Relaxed surfaces of Ta3B12Ti4Hg2 (P-3m1)

Miller indices refer to the conventional cell with roughly a = 3.1 Å, c = 26.7 Å. A slab's termination, or an adsorbate's site, needn't be the most stable one. Unless it was free, the lattice is the bulk crystal's, which may come from another functional.

A (0001) slab (12 B, 2 Hg, 3 Ta and 4 Ti atoms), relaxed in r2SCAN:
21
Lattice="3.0589 0 0 -1.5295 2.6491 0 0 0 39.0069" pbc="T T F"
Hg 1.529 0.883 7.433
Ta 0 0 9.861
B 1.529 0.883 11.443
B 0 1.766 11.445
Ti 0 0 13.044
B 1.529 0.883 14.642
B 0 1.766 14.644
Ti 0 0 16.264
B 1.529 0.883 17.828
B 0 1.766 17.83
Ta 0 0 19.503
B 1.529 0.883 21.177
B 0 1.766 21.179
Ti 0 0 22.743
B 1.529 0.883 24.363
B 0 1.766 24.365
Ti 0 0 25.963
B 1.529 0.883 27.561
B 0 1.766 27.564
Ta 0 0 29.146
Hg 0 1.766 31.574

A (0001) slab with O added as an adsorbate (36 B, 6 Hg, 1 O, 9 Ta and 12 Ti atoms), relaxed in r2SCAN with the first 57 atoms held:
64
Lattice="0 5.2982 0 -4.5884 2.6491 0 0 0 39.0069" pbc="T T F"
Hg -1.529 0.883 6.183
Hg -3.059 3.532 6.183
Hg 0 3.532 6.183
Ta 0 0 8.611
Ta -1.529 2.649 8.611
Ta -3.059 5.298 8.611
B -1.529 0.883 10.193
B -3.059 1.766 10.195
B 0 1.766 10.195
B -3.059 3.532 10.193
B 0 3.532 10.193
B -1.529 4.415 10.195
Ti 0 0 11.794
Ti -1.529 2.649 11.794
Ti -3.059 5.298 11.794
B -1.529 0.883 13.392
B -3.059 1.766 13.394
B 0 1.766 13.394
B -3.059 3.532 13.392
B 0 3.532 13.392
B -1.529 4.415 13.394
Ti 0 0 15.014
Ti -1.529 2.649 15.014
Ti -3.059 5.298 15.014
B -1.529 0.883 16.578
B -3.059 1.766 16.58
B 0 1.766 16.58
B -3.059 3.532 16.578
B 0 3.532 16.578
B -1.529 4.415 16.58
Ta 0 0 18.253
Ta -1.529 2.649 18.253
Ta -3.059 5.298 18.253
B -1.529 0.883 19.927
B -3.059 1.766 19.929
B 0 1.766 19.929
B -3.059 3.532 19.927
B 0 3.532 19.927
B -1.529 4.415 19.929
Ti 0 0 21.493
Ti -1.529 2.649 21.493
Ti -3.059 5.298 21.493
B -1.529 0.883 23.113
B -3.059 1.766 23.115
B 0 1.766 23.115
B -3.059 3.532 23.113
B 0 3.532 23.113
B -1.529 4.415 23.115
Ti 0 0 24.713
Ti -1.529 2.649 24.713
Ti -3.059 5.298 24.713
B -1.529 0.883 26.311
B -3.059 1.766 26.314
B 0 1.766 26.314
B -3.059 3.532 26.311
B 0 3.532 26.311
B -1.529 4.415 26.314
Ta 0 0 27.824
Ta -1.529 2.649 27.954
Ta -3.059 5.298 27.954
Hg -3.016 1.741 30.335
Hg 0 1.816 30.335
Hg -1.573 4.39 30.335
O 0 0 31.603

A (0001) slab with O added as an adsorbate (36 B, 6 Hg, 1 O, 9 Ta and 12 Ti atoms), relaxed in r2SCAN with the first 57 atoms held:
64
Lattice="0 5.2982 0 -4.5884 2.6491 0 0 0 39.0069" pbc="T T F"
Hg -1.529 0.883 6.183
Hg -3.059 3.532 6.183
Hg 0 3.532 6.183
Ta 0 0 8.611
Ta -1.529 2.649 8.611
Ta -3.059 5.298 8.611
B -1.529 0.883 10.193
B -3.059 1.766 10.195
B 0 1.766 10.195
B -3.059 3.532 10.193
B 0 3.532 10.193
B -1.529 4.415 10.195
Ti 0 0 11.794
Ti -1.529 2.649 11.794
Ti -3.059 5.298 11.794
B -1.529 0.883 13.392
B -3.059 1.766 13.394
B 0 1.766 13.394
B -3.059 3.532 13.392
B 0 3.532 13.392
B -1.529 4.415 13.394
Ti 0 0 15.014
Ti -1.529 2.649 15.014
Ti -3.059 5.298 15.014
B -1.529 0.883 16.578
B -3.059 1.766 16.58
B 0 1.766 16.58
B -3.059 3.532 16.578
B 0 3.532 16.578
B -1.529 4.415 16.58
Ta 0 0 18.253
Ta -1.529 2.649 18.253
Ta -3.059 5.298 18.253
B -1.529 0.883 19.927
B -3.059 1.766 19.929
B 0 1.766 19.929
B -3.059 3.532 19.927
B 0 3.532 19.927
B -1.529 4.415 19.929
Ti 0 0 21.493
Ti -1.529 2.649 21.493
Ti -3.059 5.298 21.493
B -1.529 0.883 23.113
B -3.059 1.766 23.115
B 0 1.766 23.115
B -3.059 3.532 23.113
B 0 3.532 23.113
B -1.529 4.415 23.115
Ti 0 0 24.713
Ti -1.529 2.649 24.713
Ti -3.059 5.298 24.713
B -1.529 0.883 26.311
B -3.059 1.766 26.314
B 0 1.766 26.314
B -3.059 3.532 26.311
B 0 3.532 26.311
B -1.529 4.415 26.314
Ta -4.568 2.638 27.907
Ta -1.53 2.673 27.907
Ta -3.08 5.286 27.907
Hg -3.107 1.794 30.316
Hg -4.542 4.443 30.317
Hg -1.53 4.361 30.317
O -1.531 0.884 31.57
